Relaxed structures from a DFT study of cyclo[CH2CH2CH2CH2CH2] adsorbed on Ru/Si-terminated CsCl-type RuSi(110)

They can include metastable forms and reference structures, such as a clean host or a free molecule. Learned potentials proposed many of the starting structures, and made any amorphous part.

A slab (C5H10Ru32Si32), relaxed in rev-vdW-DF2 with the first 32 atoms held:
79
Lattice="10.1525 0 0 -3.3842 9.5719 0 0 0 25" pbc="T T F"
Ru 0.846 1.196 6
Si 3.384 1.196 6
Ru 5.922 1.196 6
Si 8.46 1.196 6
Si 0 3.59 6
Ru 2.538 3.59 6
Si 5.076 3.59 6
Ru 7.614 3.59 6
Ru -0.846 5.982 6
Si 1.692 5.982 6
Ru 4.23 5.982 6
Si 6.768 5.982 6
Si -1.692 8.375 6
Ru 0.846 8.375 6
Si 3.384 8.375 6
Ru 5.922 8.375 6
Si 0 0 8.072
Ru 2.538 0 8.072
Si 5.076 0 8.072
Ru 7.614 0 8.072
Ru -0.846 2.393 8.072
Si 1.692 2.393 8.072
Ru 4.23 2.393 8.072
Si 6.768 2.393 8.072
Si -1.692 4.786 8.072
Ru 0.846 4.786 8.072
Si 3.384 4.786 8.072
Ru 5.922 4.786 8.072
Ru -2.538 7.179 8.072
Si 0 7.179 8.072
Ru 2.538 7.179 8.072
Si 5.076 7.179 8.072
Ru 0.857 1.19 10.1
Ru 5.912 1.203 10.099
Ru 2.548 3.581 10.1
Ru 7.616 3.586 10.089
Ru -0.842 5.982 10.089
Ru 4.225 5.984 10.09
Ru 0.837 8.383 10.099
Ru 5.919 8.38 10.09
Si 3.384 1.197 10.188
Si 8.461 1.197 10.184
Si -0.001 3.591 10.185
Si 5.079 3.593 10.185
Si 1.692 5.982 10.184
Si 6.768 5.983 10.175
Si -1.695 8.372 10.185
Si 3.387 8.374 10.185
Ru 7.612 0.005 12.129
Ru -0.843 2.39 12.128
Ru 0.85 4.784 12.128
Ru 5.929 4.797 12.121
Ru 2.533 7.18 12.129
Ru 7.607 7.17 12.121
Si 1.683 2.399 12.236
Ru 4.235 2.398 12.152
Ru -0.849 9.566 12.152
Si 1.704 9.564 12.218
Si 6.785 2.409 12.26
Si -1.688 4.784 12.285
Si 3.39 4.803 12.263
Si -0.01 7.158 12.26
Si 5.071 7.183 12.286
Si 6.755 9.561 12.263
H 2.666 0.068 14.338
H 4.205 2.26 14.334
H 5.937 0.871 15.192
H 1.182 8.49 15.191
H 1.946 2.211 15.275
C 2.778 0.169 15.458
C 4.149 2.125 15.454
C 2.738 1.656 15.806
C 5.073 0.969 15.87
H 4.428 3.101 15.876
H -1.428 9.147 15.884
C 0.796 9.267 15.871
H 5.482 1.157 16.875
H 2.56 1.783 16.888
H 0.762 8.817 16.874

A slab (C5H10Ru32Si32), relaxed in rev-vdW-DF2 with the first 32 atoms held:
79
Lattice="10.1525 0 0 -3.3842 9.5719 0 0 0 25" pbc="T T F"
Ru 0.846 1.196 6
Si 3.384 1.196 6
Ru 5.922 1.196 6
Si 8.46 1.196 6
Si 0 3.59 6
Ru 2.538 3.59 6
Si 5.076 3.59 6
Ru 7.614 3.59 6
Ru -0.846 5.982 6
Si 1.692 5.982 6
Ru 4.23 5.982 6
Si 6.768 5.982 6
Si -1.692 8.375 6
Ru 0.846 8.375 6
Si 3.384 8.375 6
Ru 5.922 8.375 6
Si 0 0 8.072
Ru 2.538 0 8.072
Si 5.076 0 8.072
Ru 7.614 0 8.072
Ru -0.846 2.393 8.072
Si 1.692 2.393 8.072
Ru 4.23 2.393 8.072
Si 6.768 2.393 8.072
Si -1.692 4.786 8.072
Ru 0.846 4.786 8.072
Si 3.384 4.786 8.072
Ru 5.922 4.786 8.072
Ru -2.538 7.179 8.072
Si 0 7.179 8.072
Ru 2.538 7.179 8.072
Si 5.076 7.179 8.072
Ru 0.857 1.189 10.1
Ru 5.912 1.202 10.099
Ru 2.547 3.581 10.1
Ru 7.616 3.586 10.089
Ru -0.842 5.981 10.089
Ru 4.225 5.983 10.09
Ru 0.836 8.383 10.099
Ru 5.919 8.379 10.09
Si 3.384 1.197 10.188
Si 8.46 1.196 10.184
Si -0.002 3.59 10.185
Si 5.078 3.593 10.186
Si 1.692 5.981 10.184
Si 6.767 5.982 10.175
Si -1.696 8.371 10.185
Si 3.386 8.373 10.185
Ru 7.611 0.004 12.129
Ru -0.843 2.389 12.128
Ru 0.849 4.784 12.128
Ru 5.928 4.795 12.121
Ru 2.532 7.179 12.129
Ru 7.606 7.168 12.121
Si 1.683 2.399 12.235
Ru 4.234 2.397 12.152
Ru -0.85 9.565 12.152
Si 1.703 9.563 12.22
Si 6.784 2.408 12.261
Si -1.689 4.782 12.284
Si 3.39 4.801 12.264
Si -0.01 7.157 12.259
Si 5.07 7.182 12.286
Si 6.753 9.56 12.261
H 2.622 0.057 14.325
H 4.185 2.231 14.354
H 5.877 0.79 15.193
H 1.095 8.428 15.213
H 1.919 2.203 15.272
C 2.716 0.147 15.448
C 4.119 2.081 15.471
C 2.697 1.633 15.806
C 5.021 0.903 15.878
H 4.411 3.046 15.91
H -1.507 9.136 15.855
C 0.719 9.22 15.88
H 5.443 1.078 16.88
H 2.51 1.754 16.888
H 0.662 8.782 16.888

A slab (C5H10Ru32Si32), relaxed in rev-vdW-DF2 with the first 32 atoms held:
79
Lattice="10.1525 0 0 -3.3842 9.5719 0 0 0 25" pbc="T T F"
Ru 0.846 1.196 6
Si 3.384 1.196 6
Ru 5.922 1.196 6
Si 8.46 1.196 6
Si 0 3.59 6
Ru 2.538 3.59 6
Si 5.076 3.59 6
Ru 7.614 3.59 6
Ru -0.846 5.982 6
Si 1.692 5.982 6
Ru 4.23 5.982 6
Si 6.768 5.982 6
Si -1.692 8.375 6
Ru 0.846 8.375 6
Si 3.384 8.375 6
Ru 5.922 8.375 6
Si 0 0 8.072
Ru 2.538 0 8.072
Si 5.076 0 8.072
Ru 7.614 0 8.072
Ru -0.846 2.393 8.072
Si 1.692 2.393 8.072
Ru 4.23 2.393 8.072
Si 6.768 2.393 8.072
Si -1.692 4.786 8.072
Ru 0.846 4.786 8.072
Si 3.384 4.786 8.072
Ru 5.922 4.786 8.072
Ru -2.538 7.179 8.072
Si 0 7.179 8.072
Ru 2.538 7.179 8.072
Si 5.076 7.179 8.072
Ru 0.834 1.205 10.101
Ru 5.923 1.198 10.092
Ru 2.538 3.587 10.091
Ru 7.628 3.58 10.101
Ru -0.849 5.982 10.091
Ru 4.232 5.981 10.088
Ru 0.844 8.377 10.088
Ru 5.923 8.376 10.092
Si 3.386 1.196 10.183
Si 8.458 1.195 10.189
Si 0.002 3.592 10.189
Si 5.076 3.591 10.184
Si 1.693 5.984 10.178
Si 6.768 5.982 10.184
Si -1.69 8.374 10.184
Si 3.383 8.374 10.179
Ru 2.536 0.004 12.126
Ru 4.23 2.394 12.129
Ru 0.852 4.798 12.125
Ru 5.927 4.785 12.125
Ru 2.537 7.178 12.122
Ru 7.613 7.178 12.13
Ru 4.221 9.563 12.129
Ru -0.842 2.392 12.159
Si 6.765 9.553 12.231
Si 1.706 2.409 12.25
Si 6.756 2.389 12.25
Si -1.688 4.798 12.257
Si 3.391 4.79 12.282
Si 0.002 7.189 12.282
Si 5.072 7.171 12.282
Si 1.685 9.566 12.279
H 9.341 2.265 14.3
H 7.966 0.406 14.877
H 1.357 0.758 14.986
H 6.504 8.645 15.333
C 9.126 2.195 15.41
H 8.436 3.023 15.628
C 8.563 0.803 15.721
H 0.98 3.044 15.749
C 0.874 0.843 15.976
C 6.41 9.484 16.042
C 0.312 2.262 16.143
H 7.88 0.857 16.583
H 1.639 0.591 16.724
H 6.31 9.039 17.043
H 0.135 2.484 17.21

A slab (C5H10Ru32Si32), relaxed in rev-vdW-DF2 with the first 32 atoms held:
79
Lattice="10.1525 0 0 -3.3842 9.5719 0 0 0 25" pbc="T T F"
Ru 0.846 1.196 6
Si 3.384 1.196 6
Ru 5.922 1.196 6
Si 8.46 1.196 6
Si 0 3.59 6
Ru 2.538 3.59 6
Si 5.076 3.59 6
Ru 7.614 3.59 6
Ru -0.846 5.982 6
Si 1.692 5.982 6
Ru 4.23 5.982 6
Si 6.768 5.982 6
Si -1.692 8.375 6
Ru 0.846 8.375 6
Si 3.384 8.375 6
Ru 5.922 8.375 6
Si 0 0 8.072
Ru 2.538 0 8.072
Si 5.076 0 8.072
Ru 7.614 0 8.072
Ru -0.846 2.393 8.072
Si 1.692 2.393 8.072
Ru 4.23 2.393 8.072
Si 6.768 2.393 8.072
Si -1.692 4.786 8.072
Ru 0.846 4.786 8.072
Si 3.384 4.786 8.072
Ru 5.922 4.786 8.072
Ru -2.538 7.179 8.072
Si 0 7.179 8.072
Ru 2.538 7.179 8.072
Si 5.076 7.179 8.072
Ru 0.843 1.197 10.091
Ru 5.925 1.196 10.088
Ru 2.537 3.591 10.088
Ru 7.616 3.59 10.092
Ru -0.86 5.992 10.101
Ru 4.23 5.985 10.092
Ru 0.846 8.373 10.091
Ru 5.937 8.366 10.101
Si 3.385 1.198 10.178
Si 8.46 1.197 10.184
Si 0.002 3.589 10.184
Si 5.075 3.588 10.179
Si 1.693 5.982 10.183
Si 6.766 5.981 10.189
Si -1.69 8.379 10.189
Si 3.383 8.377 10.184
Ru 2.545 0.012 12.125
Ru -0.847 2.394 12.13
Ru 4.231 2.392 12.122
Ru 0.844 4.79 12.124
Ru 5.913 4.777 12.127
Ru 2.537 7.18 12.129
Ru 4.235 9.57 12.125
Si 8.457 4.77 12.24
Ru -2.536 7.178 12.16
Si 0.012 7.192 12.249
Si 5.061 7.173 12.248
Si 0.005 0.015 12.252
Si 5.083 0.005 12.282
Si 1.696 2.403 12.282
Si 6.766 2.386 12.282
Si 3.377 4.78 12.28
H 7.613 7.128 14.275
H 6.277 5.267 15
H -0.263 5.829 15.045
H 8.33 4.101 15.333
C 7.391 7.123 15.387
H 6.656 7.926 15.545
H -0.813 8.108 15.691
C 6.905 5.726 15.785
C -0.785 5.916 16.014
C 8.193 4.908 16.071
C -1.434 7.304 16.118
H 6.278 5.798 16.688
H -0.032 5.736 16.795
H 8.132 4.424 17.056
H -1.632 7.564 17.173

A slab (C5H10Ru32Si32), relaxed in rev-vdW-DF2 with the first 32 atoms held:
79
Lattice="10.1525 0 0 -3.3842 9.5719 0 0 0 25" pbc="T T F"
Ru 0.846 1.196 6
Si 3.384 1.196 6
Ru 5.922 1.196 6
Si 8.46 1.196 6
Si 0 3.59 6
Ru 2.538 3.59 6
Si 5.076 3.59 6
Ru 7.614 3.59 6
Ru -0.846 5.982 6
Si 1.692 5.982 6
Ru 4.23 5.982 6
Si 6.768 5.982 6
Si -1.692 8.375 6
Ru 0.846 8.375 6
Si 3.384 8.375 6
Ru 5.922 8.375 6
Si 0 0 8.072
Ru 2.538 0 8.072
Si 5.076 0 8.072
Ru 7.614 0 8.072
Ru -0.846 2.393 8.072
Si 1.692 2.393 8.072
Ru 4.23 2.393 8.072
Si 6.768 2.393 8.072
Si -1.692 4.786 8.072
Ru 0.846 4.786 8.072
Si 3.384 4.786 8.072
Ru 5.922 4.786 8.072
Ru -2.538 7.179 8.072
Si 0 7.179 8.072
Ru 2.538 7.179 8.072
Si 5.076 7.179 8.072
Ru 0.849 1.193 10.095
Ru 5.923 1.195 10.089
Ru 2.535 3.591 10.09
Ru 7.617 3.59 10.09
Ru -0.854 5.988 10.097
Ru 4.229 5.985 10.091
Ru 0.843 8.377 10.094
Ru 5.932 8.369 10.098
Si 3.385 1.199 10.183
Si 8.459 1.197 10.184
Si 0 3.588 10.183
Si 5.075 3.589 10.179
Si 1.695 5.98 10.184
Si 6.766 5.98 10.187
Si -1.693 8.377 10.188
Si 3.385 8.376 10.183
Ru 2.542 0.006 12.136
Ru -0.846 2.392 12.128
Ru 4.232 2.397 12.124
Ru 0.84 4.786 12.127
Ru 5.916 4.778 12.125
Ru 2.539 7.182 12.129
Ru 7.613 7.177 12.148
Ru 4.231 9.57 12.126
Si 0.012 7.176 12.227
Si 5.084 0.011 12.271
Si 10.147 0.008 12.253
Si 1.695 2.4 12.274
Si 6.768 2.388 12.281
Si 3.378 4.787 12.281
Si 8.452 4.771 12.259
Si 5.069 7.172 12.266
H -2.318 7.25 14.403
H -1.005 9.214 14.623
H -0.751 5.67 15.153
H 0.885 7.823 15.157
C -2.007 7.425 15.469
C -1.081 8.659 15.585
C -1.199 6.223 15.998
H 7.202 7.568 16.016
C 0.283 8.111 16.038
H -1.479 9.379 16.317
H -1.818 5.507 16.558
H 0.871 8.845 16.608
C -0.074 6.85 16.834
H 0.782 6.174 16.978
H -0.452 7.13 17.833
